Relaxed structures: Fd-3m MgAl2O4(100) on R-3m CuCrO2(1-102)

1 cell of MgAl2O4(100) on 2 of CuCrO2(1-102), with [01-1] along [11-20]; the film is strained by +4.6% and +4.2% in the plane and −5.0% along its normal. The learned potential PET-MAD placed the film on the substrate, for up to three pairs of terminations. DFT then relaxed up to 6 Å on each side of the interface, with the rest of the substrate held and the rest of the film rigid, and the same atoms of each slab alone.

The interface (18 Al, 16 Cr, 16 Cu, 9 Mg and 68 O atoms), relaxed in r2SCAN+rVV10:
127
Lattice="5.9385 0 0 0 5.962 0 0 0 50.4" pbc="T T F"
O 0.002 3.904 6.79
O 2.971 3.904 6.79
Cr 1.486 2.896 7.378
Cr 4.455 2.896 7.378
Cu 0.001 5.671 7.359
Cu 2.971 5.671 7.359
O 2.968 1.534 7.753
O 5.937 1.534 7.753
O 1.485 3.154 9.295
O 4.454 3.154 9.295
Cr 2.968 1.928 9.736
Cr 5.938 1.928 9.736
Cu 1.486 4.929 9.788
Cu 4.455 4.929 9.788
O 1.484 0.74 10.269
O 4.453 0.74 10.269
O 0 2.414 11.68
O 2.969 2.414 11.68
Cr 1.485 1.199 12.195
Cr 4.454 1.199 12.195
Cu 0 4.18 12.195
Cu 2.969 4.18 12.195
O 0 5.946 12.71
O 2.969 5.946 12.71
O 1.485 1.718 14.112
O 4.454 1.718 14.112
Cr 0 0.502 14.627
Cr 2.969 0.502 14.627
Cu 1.485 3.484 14.627
Cu 4.454 3.484 14.627
O 1.485 5.25 15.141
O 4.454 5.25 15.141
O 0 1.021 16.544
O 2.969 1.021 16.544
Cu 0 2.787 17.058
Cu 2.969 2.787 17.058
Cr 1.485 5.768 17.058
Cr 4.454 5.768 17.058
O 0 4.553 17.573
O 2.969 4.553 17.573
O 1.485 0.324 18.975
O 4.454 0.324 18.975
Cu 1.485 2.09 19.49
Cu 4.454 2.09 19.49
Cr 0 5.071 19.49
Cr 2.969 5.071 19.49
O 1.484 3.854 19.98
O 4.454 3.854 20.016
O 2.97 5.563 21.404
O 5.937 5.564 21.404
Cu 0.024 1.378 21.887
Cu 2.946 1.378 21.886
Cr 1.484 4.331 21.914
Cr 4.454 4.343 21.935
O 0.001 3.129 22.445
O 2.968 3.129 22.441
O 1.484 4.844 23.777
O 4.454 4.931 23.866
Cu 4.454 0.87 23.965
Cu 1.484 0.68 24.2
Cr 0.023 3.631 24.424
Cr 2.945 3.63 24.419
O 4.453 2.461 24.826
O 1.486 2.363 24.993
Al 4.448 5.554 25.941
O 2.972 4.655 26.043
O 5.93 4.668 26.047
Mg 1.525 1.722 26.916
O 4.415 0.188 27.608
O 1.475 0.036 27.923
Al 0.043 4.596 27.896
Al 2.946 4.62 27.9
O 1.493 3.345 27.975
O 4.458 3.563 28.061
Mg 4.457 1.779 28.821
Al 1.484 0.232 29.81
Al 1.49 3.196 29.844
O 0.233 4.726 29.765
O 2.741 4.73 29.766
O 0.204 1.713 29.858
O 2.769 1.713 29.857
Mg 4.457 4.676 30.737
O 1.482 0.422 31.686
Al 0.003 1.705 31.731
Al 2.971 1.705 31.732
O 1.491 2.988 31.687
O 4.452 0.422 31.776
O 4.46 2.988 31.776
Mg 1.486 4.686 32.684
Al 4.455 0.215 33.646
O 3.177 1.709 33.603
O 5.735 1.7 33.602
Al 4.456 3.196 33.645
O 3.177 4.69 33.688
O 5.734 4.682 33.688
Mg 1.486 1.705 34.608
O 4.46 0.007 35.515
O 4.452 3.403 35.514
O 1.491 0.007 35.604
O 1.482 3.403 35.604
Al 0.002 4.686 35.56
Al 2.972 4.686 35.559
Mg 4.456 1.705 36.512
O 0.208 4.689 37.431
O 2.766 4.681 37.43
Al 1.487 0.215 37.474
O 0.207 1.709 37.516
O 2.765 1.701 37.516
Al 1.486 3.196 37.474
Mg 4.452 4.627 38.425
O 1.472 0.42 39.329
O 4.545 0.401 39.337
Al 0.031 1.725 39.417
Al 2.978 1.682 39.369
O 1.483 2.994 39.36
O 4.454 2.956 39.485
Mg 1.326 4.705 40.343
Al 4.519 0.136 41.127
O 3.227 1.54 41.175
O 3.104 4.823 41.288
O 5.757 1.646 41.397
Al 4.377 3.102 41.427
O 5.571 4.607 41.43
Mg 1.829 1.617 42.56
Al 2.655 4.682 43.01
O 3.21 3.08 43.119
O 1.943 0.07 43.634

The strained slab of Fd-3m MgAl2O4(100) alone (18 Al, 9 Mg and 36 O atoms), relaxed in r2SCAN+rVV10:
63
Lattice="5.9385 0 0 0 5.962 0 0 0 32" pbc="T T F"
O 2.936 4.678 7.133
O 2.555 1.696 7.524
Al 2.989 0.109 8.09
Al 2.987 3.284 8.09
Mg 0.614 1.694 8.417
O 4.684 0.181 8.854
O 4.68 3.216 8.857
O 1.394 0.028 9.132
O 1.391 3.363 9.131
Al 5.87 4.677 9.213
Mg 4.466 1.699 10.193
Al 1.54 0.148 11.043
Al 1.54 3.243 11.044
O 0.14 4.677 11
O 0.24 1.697 11.064
O 2.77 1.695 11.067
O 2.697 4.676 11.132
Mg 4.393 4.677 12.029
O 1.483 0.413 12.912
O 1.492 2.978 12.914
O 4.452 0.413 13.003
Al 0.003 1.695 12.958
Al 2.972 1.695 12.958
O 4.461 2.979 13.003
Mg 1.487 4.677 13.91
O 3.178 1.699 14.83
O 5.736 1.691 14.829
Al 4.456 0.206 14.873
Al 4.457 3.186 14.872
O 3.178 4.68 14.914
O 5.735 4.673 14.915
Mg 1.487 1.696 15.835
O 4.452 3.394 16.741
O 4.461 5.959 16.742
O 1.483 3.394 16.831
Al 0.003 4.676 16.787
Al 2.973 4.676 16.786
O 1.492 5.96 16.831
Mg 4.457 1.696 17.738
Al 1.488 0.205 18.7
O 0.208 1.699 18.742
O 2.766 1.692 18.743
Al 1.486 3.187 18.701
O 0.208 4.68 18.658
O 2.767 4.672 18.657
Mg 4.453 4.618 19.651
O 1.473 0.411 20.556
O 4.545 0.392 20.564
Al 0.032 1.716 20.644
Al 2.979 1.673 20.596
O 1.484 2.984 20.587
O 4.455 2.947 20.712
Mg 1.327 4.696 21.57
Al 4.519 0.127 22.354
O 3.228 1.53 22.401
O 3.105 4.814 22.515
O 5.758 1.637 22.623
Al 4.378 3.092 22.654
O 5.572 4.597 22.657
Mg 1.83 1.607 23.787
Al 2.656 4.673 24.237
O 3.211 3.071 24.346
O 1.944 0.061 24.861
